Relaxed surfaces of ZrNbTa3N6 (P6322)

Miller indices refer to the conventional cell with roughly a = 5.2 Å, c = 10.5 Å. A slab's termination, or an adsorbate's site, needn't be the most stable one. Unless it was free, the lattice is the bulk crystal's, which may come from another functional.

A (10-12) slab (36 N, 6 Nb, 18 Ta and 6 Zr atoms), relaxed in r2SCAN:
66
Lattice="5.246 0 0 0 13.8671 0 0 0 24.6831" pbc="T T F"
N 1.147 3.939 7.577
N 1.649 10.753 7.61
N 0.743 0.16 7.991
Ta 1.756 2.028 8.016
N 1.884 7.047 8.026
Ta 0.874 8.932 8.006
Zr 0.108 11.996 8.315
Nb 2.44 5.103 8.414
N 3.491 2.908 8.485
N 4.385 9.85 8.486
Ta 4.286 0.992 9.013
Ta 3.58 7.947 9.036
N 4.327 5.944 9.192
N 3.489 12.828 9.174
Nb 2.736 10.803 9.313
Zr 5.103 3.932 9.367
N 0.887 2.014 9.807
N 1.75 8.948 9.803
Ta 1.774 0.024 10.029
Ta 0.841 6.966 10.052
N 0.93 11.912 10.232
N 1.718 4.993 10.273
N 3.521 0.926 10.94
N 4.37 7.856 10.994
Ta 3.477 5.893 11.244
Ta 4.385 12.798 11.214
N 4.427 3.939 11.485
N 3.428 10.923 11.451
Nb 0.005 1.95 11.695
Zr 2.629 8.927 11.772
N 0.869 13.864 12.018
N 1.689 6.935 12.056
Ta 0.924 4.937 12.342
Ta 1.676 11.87 12.342
N 1.689 2.938 12.628
N 0.869 9.876 12.665
Zr 2.629 0.946 12.912
Nb 0.005 7.923 12.988
N 4.427 5.934 13.198
N 3.428 12.817 13.232
Ta 3.477 3.98 13.439
Ta 4.385 10.942 13.47
N 4.37 2.017 13.689
N 3.521 8.947 13.743
N 1.718 4.88 14.41
N 0.93 11.828 14.451
Ta 0.841 2.907 14.631
Ta 1.774 9.849 14.654
N 1.75 0.925 14.88
N 0.887 7.859 14.876
Zr 5.103 5.941 15.317
Nb 2.736 12.937 15.37
N 4.327 3.929 15.491
N 3.489 10.913 15.509
Ta 3.58 1.926 15.647
Ta 4.286 8.881 15.67
N 4.385 0.023 16.197
N 3.491 6.965 16.198
Nb 2.44 4.77 16.269
Zr 0.108 11.744 16.368
Ta 0.874 0.941 16.677
N 1.884 2.826 16.657
Ta 1.756 7.845 16.667
N 0.743 9.713 16.692
N 1.147 5.934 17.106
N 1.649 12.987 17.073

A (11-20) slab (48 N, 8 Nb, 24 Ta and 8 Zr atoms), relaxed in r2SCAN:
88
Lattice="9.0863 0 0 0 10.4754 0 0 0 26.4185" pbc="T T F"
Ta 1.501 0.036 7.712
Ta 7.585 10.439 7.712
Ta 4.543 0 7.824
N 6.12 1.265 8.331
N 2.966 9.211 8.331
N 2.954 1.323 8.385
N 0.01 1.354 8.382
N 9.077 9.121 8.382
N 6.133 9.153 8.385
Zr 7.538 2.603 9.333
Zr 1.548 7.873 9.333
Nb 1.545 2.583 9.442
Nb 7.541 7.893 9.442
N 0.04 3.918 10.027
N 9.047 6.557 10.027
Ta 0 0 10.2
Ta 3.098 0.013 10.191
N 2.931 3.899 10.166
N 6.127 3.925 10.224
N 2.959 6.55 10.224
N 6.155 6.577 10.166
Ta 5.989 10.463 10.191
Ta 4.543 5.238 10.869
N 1.53 1.313 11.002
N 7.52 1.315 11.008
Ta 1.457 5.219 10.982
Ta 7.629 5.256 10.982
N 1.566 9.161 11.008
N 7.556 9.163 11.002
N 4.574 1.307 11.125
N 4.513 9.169 11.125
Nb 6.019 2.644 11.889
Nb 3.067 7.831 11.889
Zr 3.061 2.627 11.956
Zr 6.025 7.848 11.956
N 4.576 3.953 12.706
N 7.516 3.951 12.724
N 1.57 6.524 12.724
N 4.51 6.523 12.706
Ta 7.624 0.003 12.785
N 1.545 3.938 12.79
N 7.541 6.538 12.79
Ta 1.462 10.472 12.785
Ta 4.543 0 12.894
Ta 0 5.238 13.524
N 6.088 1.3 13.628
Ta 3.081 5.235 13.634
Ta 6.005 5.241 13.634
N 2.998 9.176 13.628
N 0.033 1.285 13.712
N 2.973 1.286 13.695
N 6.113 9.189 13.695
N 9.053 9.19 13.712
Nb 1.476 2.594 14.529
Zr 7.604 2.61 14.462
Zr 1.482 7.865 14.462
Nb 7.61 7.882 14.529
N 0.03 3.931 15.294
N 9.056 6.545 15.294
Ta 6 0.019 15.437
N 2.977 3.923 15.411
N 6.073 3.925 15.417
N 3.013 6.55 15.417
N 6.109 6.553 15.411
Ta 3.086 10.457 15.437
Ta 0 0 15.55
N 1.584 1.312 16.194
Ta 4.543 5.238 16.218
Ta 7.641 5.225 16.227
Ta 1.446 5.251 16.227
N 7.503 9.163 16.194
N 7.474 1.339 16.253
N 1.612 9.137 16.253
N 4.583 1.32 16.392
N 4.504 9.156 16.392
Nb 6.088 2.655 16.977
Nb 2.998 7.821 16.977
Zr 2.995 2.635 17.085
Zr 6.091 7.84 17.085
N 4.553 3.884 18.037
N 7.497 3.915 18.033
N 1.589 6.561 18.033
N 4.533 6.592 18.037
N 1.577 3.973 18.088
N 7.509 6.502 18.088
Ta 0 5.238 18.594
Ta 6.044 5.201 18.707
Ta 3.042 5.274 18.707

A (11-22) slab (60 N, 10 Nb, 30 Ta and 10 Zr atoms), relaxed in r2SCAN:
110
Lattice="9.0863 0 0 0 11.7156 0 0 0 27.0324" pbc="T T F"
N 0.154 0.251 7.697
N 1.625 3.082 8.017
N 7.427 3.143 7.998
Zr 7.493 1.143 8.512
N 4.52 8.506 8.548
N 1.626 8.598 8.562
N 7.509 8.664 8.57
Ta 3.104 9.971 8.581
Ta 6.01 10.122 8.592
Ta 9.038 10.117 8.596
N 4.51 5.385 8.745
Nb 1.365 1.341 8.806
Zr 6.099 7.022 8.845
Nb 2.998 6.921 8.951
Ta 9.044 3.965 9.098
N 1.596 5.502 9.078
N 7.506 5.477 9.187
Ta 3.012 3.92 9.262
Ta 6.072 3.919 9.254
N 1.64 10.906 9.717
N 4.55 10.908 9.817
N 7.607 10.948 9.834
N 9.064 1.98 10.069
N 6.1 1.917 10.164
N 2.98 1.961 10.173
Ta 1.46 8.943 10.771
Ta 4.556 8.92 10.843
Ta 7.626 8.976 10.794
N 3.007 7.383 10.905
N 6.096 7.39 10.932
N 9.061 7.382 11.039
Nb 6.096 0.006 11.063
Zr 3.047 0.029 11.164
Zr 1.461 5.799 11.23
Nb 7.585 5.88 11.214
N 6.111 4.291 11.35
N 9.035 4.291 11.299
N 3.01 4.271 11.403
Ta 7.612 2.698 11.539
Ta 4.543 2.759 11.497
Ta 1.467 2.708 11.574
N 2.977 9.73 12.137
N 6.071 9.763 12.115
N 0.04 9.716 12.216
N 4.587 0.814 12.48
N 7.506 0.773 12.523
N 1.543 0.746 12.571
Ta 3.076 7.797 13.116
Ta 6.002 7.795 13.126
Ta 9.084 7.772 13.2
N 7.554 6.249 13.33
N 1.566 6.231 13.352
N 4.515 6.213 13.366
Nb 3.054 4.676 13.516
Zr 6.073 4.676 13.516
Nb 1.532 10.534 13.516
Zr 7.537 10.534 13.516
N 1.566 3.121 13.68
N 4.515 3.139 13.666
N 7.554 3.103 13.702
Ta 9.084 1.58 13.833
Ta 3.076 1.555 13.916
Ta 6.002 1.557 13.907
N 1.543 8.605 14.461
N 7.506 8.578 14.509
N 4.587 8.538 14.553
N 0.04 11.351 14.817
N 2.977 11.337 14.896
N 6.071 11.305 14.917
Ta 1.467 6.643 15.458
Ta 4.543 6.593 15.536
Ta 7.612 6.654 15.493
N 3.01 5.081 15.629
N 6.111 5.061 15.682
N 9.035 5.061 15.733
Nb 7.585 3.472 15.819
Zr 1.461 3.552 15.802
Zr 3.047 9.323 15.868
N 9.061 1.969 15.993
Nb 6.096 9.346 15.97
N 3.007 1.969 16.127
N 6.096 1.961 16.101
Ta 4.556 0.432 16.19
Ta 7.626 0.376 16.238
Ta 1.46 0.409 16.262
N 2.98 7.391 16.86
N 6.1 7.435 16.869
N 9.064 7.372 16.963
N 7.607 10.12 17.198
N 4.55 10.159 17.216
N 1.64 10.162 17.315
N 7.506 3.875 17.846
Ta 3.012 5.432 17.77
Ta 6.072 5.433 17.778
Ta 9.044 5.386 17.934
N 1.596 3.849 17.954
Nb 2.998 2.431 18.081
Zr 6.099 2.33 18.187
Nb 1.365 8.011 18.226
N 4.51 3.967 18.287
Ta 6.01 10.946 18.44
Ta 9.038 10.95 18.436
N 7.509 0.688 18.463
N 1.626 0.754 18.47
N 4.52 0.846 18.484
Zr 7.493 8.208 18.52
Ta 3.104 11.096 18.451
N 7.427 6.209 19.034
N 1.625 6.269 19.015
N 0.154 9.101 19.335

A (20-23) slab (72 N, 12 Nb, 36 Ta and 12 Zr atoms), relaxed in r2SCAN with the first 55 atoms held:
132
Lattice="5.246 0 0 2.623 24.994 0 0 0 28.0736" pbc="T T F"
N 4.322 6.842 11.755
N 1.795 9.898 11.87
Ta 3.471 20.84 11.853
N 6.17 12.91 12.031
Zr 2.623 23.886 11.974
Ta 4.319 1.913 12.133
N 3.547 15.91 12.234
Zr 5.246 4.934 12.291
Ta 0.848 7.98 12.412
N 4.418 18.922 12.395
N 6.945 21.979 12.511
N 6.116 24.951 12.733
Ta 4.398 13.972 12.805
N 0.828 2.996 12.875
Nb 5.246 17.018 12.926
N 1.753 6.059 12.957
Ta 6.173 20.039 13.085
N 4.376 9.025 13.212
Nb 5.246 23.06 13.243
N 3.451 12.088 13.295
Ta 1.775 1.112 13.364
N 6.116 15.128 13.437
N 6.945 18.1 13.659
Ta 3.471 7.105 13.757
N 4.418 21.157 13.774
Zr 2.623 10.15 13.878
N 3.547 24.168 13.935
Ta 1.696 13.171 14.037
N 3.547 2.174 14.138
Zr 2.623 16.192 14.195
N 4.418 5.186 14.299
Ta 3.471 19.238 14.316
N 1.699 8.243 14.415
N 6.116 11.215 14.637
Ta 4.398 0.237 14.709
Nb 5.246 3.282 14.83
N 3.451 14.255 14.779
N 4.376 17.318 14.861
Ta 0.927 6.304 14.989
Nb 5.246 9.325 15.148
N 6.999 20.283 15.116
N 6.074 23.346 15.199
N 0.87 1.392 15.341
Ta 4.398 12.37 15.268
N 1.699 4.364 15.563
N 4.418 7.421 15.678
Ta 6.094 18.363 15.662
N 3.547 10.433 15.84
Zr 5.246 21.409 15.782
Ta 4.319 24.43 15.941
N 6.17 13.433 16.042
Zr 2.623 2.457 16.1
Ta 3.471 5.502 16.22
N 1.795 16.444 16.203
N 4.322 19.501 16.319
N 4.264 0.158 7.591
Zr 2.575 1.259 8.232
Ta 6.13 23.354 8.226
N 6.376 18.37 8.516
N 7.117 21.496 8.519
N 4.375 24.337 8.605
N 0.865 2.361 8.915
Ta 1.756 16.546 9.213
Nb 2.443 19.627 9.177
Nb 5.272 0.418 9.297
N 5.998 14.697 9.449
Ta 3.559 22.548 9.383
N 1.677 11.42 9.529
N 3.482 17.494 9.56
Ta 4.676 3.546 9.665
N 4.323 20.583 9.817
N 3.547 1.683 10.035
N 6.969 23.616 10.032
Ta 6.123 9.66 10.117
Zr 5.364 12.726 10.086
N 0.943 4.69 10.337
Ta 4.291 15.657 10.326
Zr 5.101 18.617 10.292
N 1.886 7.789 10.378
N 4.395 10.643 10.499
Ta 6.08 21.71 10.531
N 3.494 13.692 10.787
Ta 1.803 2.701 10.883
Nb 2.504 5.95 11.011
N 6.111 16.779 11.003
N 6.964 19.795 11.029
Nb 2.752 11.725 11.201
Ta 3.595 8.802 11.259
N 4.365 22.749 11.317
N 0.84 0.848 11.394
N 3.529 3.874 11.424
Ta 1.777 14.856 11.485
Ta 1.778 11.487 16.585
N 3.508 22.5 16.589
N 3.461 0.526 16.691
N 4.37 3.599 16.753
Ta 3.59 17.532 16.805
Nb 2.749 14.609 16.864
N 1.719 6.562 17.034
N 6.115 9.568 17.068
Nb 2.624 20.369 17.211
Ta 7.014 23.641 17.192
N 3.494 12.652 17.289
Ta 0.842 4.644 17.535
N 4.39 15.695 17.575
Ta 4.293 10.681 17.744
N 7.122 18.527 17.687
Zr 5.103 7.734 17.778
N 6.159 21.676 17.785
Ta 6.125 16.671 17.949
Zr 5.364 13.609 17.989
N 3.565 24.718 17.992
N 1.76 2.727 18.062
N 4.329 5.771 18.243
N 3.478 8.847 18.515
N 1.673 14.917 18.543
Ta 4.375 22.793 18.529
N 5.998 11.648 18.628
Ta 3.565 3.822 18.676
Nb 2.717 0.926 18.759
Nb 2.447 6.741 18.889
Ta 1.753 9.802 18.862
N 3.357 20.936 18.909
N 6.102 23.912 19.236
N 4.372 2.092 19.525
N 1.879 4.869 19.55
N 1.121 7.98 19.555
Ta 7.186 22.111 19.638
Ta 0.882 3.012 19.85
Zr 0.058 0.063 19.867
N 1.691 1.281 20.441
N 3.361 23.164 20.388
